Relaxed crystal structures

Al2Ge2O7 (C2/c), relaxed in r2SCANh:
{"group": "C2/c", "cell": {"a": 7.141, "b": 7.721, "c": 9.695, "beta": 110.47}, "sites": [["Al", "8f", 0.1707, 0.0769, 0.4788], ["Ge", "8f", 0.2408, 0.2519, 0.7944], ["O", "4e", 0, 0.6669, 0.25], ["O", "8f", 0.1008, 0.0835, 0.1024], ["O", "8f", 0.2113, 0.2724, 0.3713], ["O", "8f", 0.2142, 0.4313, 0.102]]}
